Relaxed structures from a DFT study of these cases:
- solid C8H22Cl2Ge3N2 (SMILES [CH3][Ge]([CH3])([CH3])[N]1CC[N]([Ge]([CH3])([CH3])[CH3])[Ge]1([Cl])[Cl]); molecular crystal, 4 formula units per primitive cell, hypothetical packing copied from the Si analogue
- gaseous C8H22Cl2Ge3N2 (SMILES [CH3][Ge]([CH3])([CH3])[N]1CC[N]([Ge]([CH3])([CH3])[CH3])[Ge]1([Cl])[Cl]); 4 formula units per primitive cell, hypothetical packing copied from the Si analogue

They can include metastable forms, forms that only their symmetry keeps from distorting, and reference structures, such as a clean host or a free molecule. Many lattices were held, and may come from another functional.

The crystal (C8H22Cl2Ge3N2), relaxed in rev-vdW-DF2 with the lattice free:
{"group": "Pbcn", "cell": {"a": 6.781, "b": 13.625, "c": 17.752}, "sites": [["C", "8d", 0.0459, 0.1585, 0.6278], ["C", "8d", 0.0509, 0.2917, 0.2889], ["C", "8d", 0.1465, 0.35, 0.4734], ["C", "8d", 0.1748, 0.05, 0.4008], ["Cl", "8d", 0.188, 0.4204, 0.6877], ["Ge", "4c", 0, 0.4767, 0.25], ["Ge", "8d", 0.2053, 0.0921, 0.8895], ["H", "8d", 0.0002, 0.3847, 0.4773], ["H", "8d", 0.0241, 0.2384, 0.6311], ["H", "8d", 0.0592, 0.2743, 0.1669], ["H", "8d", 0.0785, 0.0654, 0.4493], ["H", "8d", 0.1053, 0.0808, 0.3501], ["H", "8d", 0.1096, 0.1324, 0.6812], ["H", "8d", 0.1273, 0.2706, 0.4647], ["H", "8d", 0.1498, 0.1426, 0.5817], ["H", "8d", 0.1648, 0.2337, 0.2895], ["H", "8d", 0.1815, 0.4145, 0.91], ["H", "8d", 0.2248, 0.3614, 0.527], ["N", "8d", 0.1448, 0.3881, 0.3019]]}

A free molecule (8 C, 2 Cl, 3 Ge, 22 H and 2 N atoms), relaxed in rev-vdW-DF2:
37
pbc="F F F"
H -1.724 -1.085 -1.737
H -2.211 -0.545 -0.099
H -0.896 -2.508 0.277
H 0.322 -2.045 -0.954
H 0.003 3.842 -0.924
H -0.75 4.359 -2.458
H 0.607 3.193 -2.477
H -1.258 1.093 -4.169
H -2.638 2.23 -4.134
H -2.836 0.575 -3.505
H -3.801 1.639 -0.613
H -2.785 2.8 0.292
H -3.681 3.331 -1.163
H 2.979 0.246 2.585
H 3.168 -1.043 3.805
H 1.653 -0.094 3.735
H -0.047 -2.883 3.442
H 1.458 -3.849 3.476
H 0.328 -4.014 2.108
H 2.613 -3.268 -0.049
H 3.831 -3.126 1.247
H 3.548 -1.754 0.133
Cl 2.53 1.388 -0.38
Cl 0.116 2.241 1.854
N -0.65 0.606 -1.041
N 0.4 -0.949 0.902
C -1.348 -0.669 -0.786
C -0.347 -1.655 -0.158
C -0.292 3.51 -1.93
C -2.135 1.417 -3.592
C -3.123 2.499 -0.709
C 2.452 -0.548 3.133
C 0.76 -3.302 2.826
C 3.066 -2.578 0.677
Ge 0.558 0.765 0.311
Ge -1.574 2.041 -1.823
Ge 1.705 -1.861 1.896
